Relaxed structures: P-3m1 CaCd2As2(0001) on F-43m AgI(111)B

4 cells of CaCd2As2(0001) on 4 of AgI(111)B, with [1-210] along [10-1]; the film is strained by +4.7% and +4.7% in the plane and −3.1% along its normal. The learned potential PET-MAD placed the film on the substrate, for up to three pairs of terminations. DFT then relaxed up to 6 Å on each side of the interface, with the rest of the substrate held and the rest of the film rigid, and the same atoms of each slab alone.

The interface (24 Ag, 32 As, 16 Ca, 32 Cd and 24 I atoms), relaxed in r2SCAN+rVV10:
128
Lattice="9.2098 0 0 -4.6049 7.9759 0 0 0 60.48" pbc="T T F"
I 6.871 2.303 6.609
I 0.183 6.131 6.588
I 4.416 6.168 6.61
I 2.266 2.482 6.663
Ag 4.435 0.828 7.147
Ag 0.077 0.861 7.266
Ag -2.313 5.095 7.3
Ag 2.315 1.248 9.204
Ag 6.909 1.225 9.222
Ag -0.002 5.237 9.24
Ag 4.601 5.226 9.235
I 0 2.659 10.344
I 4.605 2.659 10.344
I -2.302 6.647 10.344
I 2.302 6.647 10.344
Ag 0 2.659 13.163
Ag 4.605 2.659 13.163
Ag -2.302 6.647 13.163
Ag 2.302 6.647 13.163
I 0 0 14.103
I 4.605 0 14.103
I -2.302 3.988 14.103
I 2.302 3.988 14.103
Ag 0 0 16.923
Ag 4.605 0 16.923
Ag -2.302 3.988 16.923
Ag 2.302 3.988 16.923
I 2.302 1.329 17.863
I 6.907 1.329 17.863
I 0 5.317 17.863
I 4.605 5.317 17.863
Ag 2.302 1.329 20.683
Ag 6.907 1.329 20.683
Ag 0 5.317 20.683
Ag 4.605 5.317 20.683
I 0.001 2.655 21.634
I -2.303 6.641 21.632
I 2.309 6.647 21.603
I 4.607 2.653 21.655
Ag 2.575 6.841 24.389
Ag 4.52 2.531 24.513
Ag -0.006 2.693 24.469
Ag -2.328 6.476 24.457
I 2.304 4.113 25.298
I 0.061 7.804 25.316
I 6.852 3.866 25.434
I 0.18 0.066 25.506
Ag 3.047 1.759 26.908
Cd 6.914 3.93 28.493
Cd 2.316 4.065 28.638
Cd 0.109 7.87 28.633
Cd 4.579 7.9 28.615
As 6.935 1.294 29.227
As -0.004 5.254 29.215
As 4.649 5.264 29.227
As 2.327 1.277 29.277
Ca 4.675 2.638 30.922
Ca -0.034 2.657 30.917
Ca -2.268 6.526 30.917
Ca 2.342 6.613 30.959
As -4.565 7.943 32.539
As -2.277 3.946 32.569
As 2.328 3.945 32.551
As 0.023 7.935 32.55
Cd 2.335 1.287 33.421
Cd 6.94 1.287 33.421
Cd 0.033 5.275 33.421
Cd 4.638 5.275 33.421
Cd -2.269 3.946 35.336
Cd 2.336 3.946 35.336
Cd -4.571 7.934 35.336
Cd 0.034 7.934 35.336
As 2.336 1.287 36.208
As 6.941 1.287 36.208
As 0.033 5.275 36.208
As 4.638 5.275 36.208
Ca 0.034 2.618 37.846
Ca 4.639 2.618 37.846
Ca -2.268 6.605 37.846
Ca 2.337 6.605 37.846
As -2.269 3.946 39.483
As 2.336 3.946 39.483
As -4.572 7.934 39.483
As 0.033 7.934 39.483
Cd 2.335 1.287 40.353
Cd 6.94 1.287 40.353
Cd 0.033 5.275 40.353
Cd 4.638 5.275 40.353
Cd -2.269 3.946 42.268
Cd 2.336 3.946 42.268
Cd -4.571 7.934 42.268
Cd 0.034 7.934 42.268
As 2.336 1.287 43.14
As 6.941 1.287 43.14
As 0.033 5.275 43.14
As 4.638 5.275 43.14
Ca 0.034 2.618 44.778
Ca 4.639 2.618 44.778
Ca -2.268 6.605 44.778
Ca 2.337 6.605 44.778
As -2.269 3.946 46.416
As 2.336 3.946 46.416
As -4.572 7.934 46.416
As 0.033 7.934 46.416
Cd 2.335 1.287 47.286
Cd 6.94 1.287 47.286
Cd 0.033 5.275 47.286
Cd 4.638 5.275 47.286
Cd -2.269 3.946 49.201
Cd 2.336 3.946 49.201
Cd -4.571 7.934 49.201
Cd 0.034 7.934 49.201
As 2.335 1.285 50.051
As 6.94 1.285 50.051
As 0.032 5.273 50.051
As 4.637 5.273 50.051
Ca 0.031 2.623 51.674
Ca 4.636 2.623 51.674
Ca -2.272 6.611 51.674
Ca 2.333 6.611 51.674
As -2.273 3.941 53.422
As 2.332 3.941 53.422
As -4.575 7.929 53.422
As 0.03 7.929 53.422
Cd 2.333 1.287 53.911
Cd 6.938 1.287 53.911
Cd 0.031 5.274 53.911
Cd 4.636 5.274 53.911

The strained slab of P-3m1 CaCd2As2(0001) alone (32 As, 16 Ca and 32 Cd atoms), relaxed in r2SCAN+rVV10:
80
Lattice="9.2098 0 0 -4.6049 7.9759 0 0 0 38.4" pbc="T T F"
Cd -2.276 3.943 6.597
Cd 2.332 3.943 6.597
Cd -4.578 7.93 6.598
Cd 0.028 7.931 6.595
As 2.329 1.284 7.083
As 6.932 1.282 7.084
As 0.024 5.272 7.082
As 4.63 5.271 7.085
Ca 0.031 2.611 8.835
Ca 4.636 2.61 8.835
Ca -2.275 6.599 8.835
Ca 2.329 6.6 8.834
As -2.272 3.938 10.46
As 2.333 3.937 10.46
As -4.575 7.926 10.461
As 0.03 7.925 10.46
Cd 2.335 1.279 11.315
Cd 6.94 1.279 11.315
Cd 0.032 5.267 11.315
Cd 4.637 5.267 11.315
Cd -2.269 3.937 13.229
Cd 2.336 3.937 13.229
Cd -4.572 7.925 13.229
Cd 0.033 7.925 13.229
As 2.335 1.278 14.102
As 6.94 1.278 14.102
As 0.033 5.266 14.102
As 4.638 5.266 14.102
Ca 0.034 2.609 15.739
Ca 4.639 2.609 15.739
Ca -2.268 6.597 15.739
Ca 2.337 6.597 15.739
As -2.27 3.938 17.377
As 2.335 3.938 17.377
As -4.572 7.925 17.377
As 0.032 7.925 17.377
Cd 2.335 1.279 18.247
Cd 6.94 1.279 18.247
Cd 0.032 5.267 18.247
Cd 4.637 5.267 18.247
Cd -2.269 3.937 20.162
Cd 2.336 3.937 20.162
Cd -4.572 7.925 20.162
Cd 0.033 7.925 20.162
As 2.335 1.278 21.034
As 6.94 1.278 21.034
As 0.033 5.266 21.034
As 4.638 5.266 21.034
Ca 0.034 2.609 22.672
Ca 4.639 2.609 22.672
Ca -2.268 6.597 22.672
Ca 2.337 6.597 22.672
As -2.27 3.938 24.31
As 2.335 3.938 24.31
As -4.572 7.925 24.31
As 0.032 7.925 24.31
Cd 2.335 1.279 25.18
Cd 6.94 1.279 25.18
Cd 0.032 5.267 25.18
Cd 4.637 5.267 25.18
Cd -2.269 3.937 27.095
Cd 2.336 3.937 27.095
Cd -4.572 7.925 27.095
Cd 0.033 7.925 27.095
As 2.334 1.276 27.945
As 6.939 1.276 27.945
As 0.032 5.264 27.945
As 4.637 5.264 27.945
Ca 0.03 2.615 29.568
Ca 4.635 2.615 29.568
Ca -2.272 6.602 29.568
Ca 2.333 6.602 29.568
As 2.332 3.932 31.316
As 6.936 3.932 31.316
As 0.029 7.92 31.316
As 4.634 7.92 31.316
Cd 2.333 1.278 31.805
Cd 6.938 1.278 31.805
Cd 0.03 5.266 31.805
Cd 4.635 5.266 31.805

The interface (24 Ag, 32 As, 16 Ca, 32 Cd and 24 I atoms), relaxed in r2SCAN+rVV10:
128
Lattice="9.2098 0 0 -4.6049 7.9759 0 0 0 64.8" pbc="T T F"
I -0.643 5.517 6.84
Ag 0.673 6.465 8.866
I 4.343 3.418 10.597
I -2.132 7.249 10.616
I -0.057 3.746 10.699
I 2.329 7.586 10.665
Ag 1.876 1.879 11.092
Ag 6.828 2.365 11.315
Ag 4.642 6.099 11.361
Ag 0 2.659 13.373
Ag 4.605 2.659 13.373
Ag -2.302 6.647 13.373
Ag 2.302 6.647 13.373
I 0 0 14.313
I 4.605 0 14.313
I -2.302 3.988 14.313
I 2.302 3.988 14.313
Ag 0 0 17.133
Ag 4.605 0 17.133
Ag -2.302 3.988 17.133
Ag 2.302 3.988 17.133
I 2.302 1.329 18.073
I 6.907 1.329 18.073
I 0 5.317 18.073
I 4.605 5.317 18.073
Ag 2.302 1.329 20.893
Ag 6.907 1.329 20.893
Ag 0 5.317 20.893
Ag 4.605 5.317 20.893
I 0 2.659 21.833
I 4.605 2.659 21.833
I -2.302 6.647 21.833
I 2.302 6.647 21.833
Ag 0.134 2.736 24.648
Ag -2.34 6.629 24.649
Ag 2.296 6.792 24.643
Ag 4.612 2.662 24.683
I 0.029 0.072 25.549
I 4.557 0.001 25.648
I -2.239 3.973 25.579
I 2.373 4.122 25.626
Ag 4.52 1.095 28.243
Ag 0.132 0.16 28.338
Ag 6.304 3.471 28.262
Ag 3.356 3.844 28.25
I 6.973 1.132 29.518
I 2.168 1.688 29.522
I 5.049 5.586 29.515
Cd 2.458 1.504 32.719
Cd 7.054 1.507 32.717
Cd 4.753 5.484 32.718
Cd 0.152 5.491 32.755
As 0.149 2.834 33.244
As 4.759 2.829 33.249
As -2.143 6.819 33.24
As 2.456 6.812 33.247
Ca 0.148 0.175 34.974
Ca 4.755 0.186 34.984
Ca -2.163 4.157 34.984
Ca 2.462 4.158 34.984
As 2.445 1.506 36.609
As 7.053 1.506 36.61
As 0.144 5.495 36.605
As 4.75 5.497 36.61
Cd 0.148 2.834 37.47
Cd 4.753 2.834 37.47
Cd -2.155 6.822 37.47
Cd 2.45 6.822 37.47
Cd 2.451 1.505 39.385
Cd 7.056 1.505 39.385
Cd 0.149 5.493 39.385
Cd 4.754 5.493 39.385
As 0.148 2.834 40.257
As 4.753 2.834 40.257
As -2.154 6.822 40.257
As 2.451 6.822 40.257
Ca 0.15 0.176 41.895
Ca 4.755 0.176 41.895
Ca -2.153 4.164 41.895
Ca 2.452 4.164 41.895
As 2.451 1.505 43.533
As 7.055 1.505 43.533
As 0.148 5.493 43.533
As 4.753 5.493 43.533
Cd 0.148 2.834 44.403
Cd 4.753 2.834 44.403
Cd -2.155 6.822 44.403
Cd 2.45 6.822 44.403
Cd 2.451 1.505 46.318
Cd 7.056 1.505 46.318
Cd 0.149 5.493 46.318
Cd 4.754 5.493 46.318
As 0.148 2.834 47.19
As 4.753 2.834 47.19
As -2.154 6.822 47.19
As 2.451 6.822 47.19
Ca 0.15 0.176 48.828
Ca 4.755 0.176 48.828
Ca -2.153 4.164 48.828
Ca 2.452 4.164 48.828
As 2.451 1.505 50.466
As 7.055 1.505 50.466
As 0.148 5.493 50.466
As 4.753 5.493 50.466
Cd 0.148 2.834 51.336
Cd 4.753 2.834 51.336
Cd -2.155 6.822 51.336
Cd 2.45 6.822 51.336
Cd 2.451 1.505 53.251
Cd 7.056 1.505 53.251
Cd 0.149 5.493 53.251
Cd 4.754 5.493 53.251
As 0.148 2.832 54.101
As 4.753 2.832 54.101
As -2.155 6.82 54.101
As 2.45 6.82 54.101
Ca 0.146 0.182 55.724
Ca 4.751 0.182 55.724
Ca -2.156 4.17 55.724
Ca 2.448 4.17 55.724
As 2.447 1.5 57.471
As 7.052 1.5 57.471
As 0.145 5.488 57.471
As 4.75 5.488 57.471
Cd 0.146 2.833 57.96
Cd 4.751 2.833 57.96
Cd -2.157 6.821 57.96
Cd 2.448 6.821 57.96
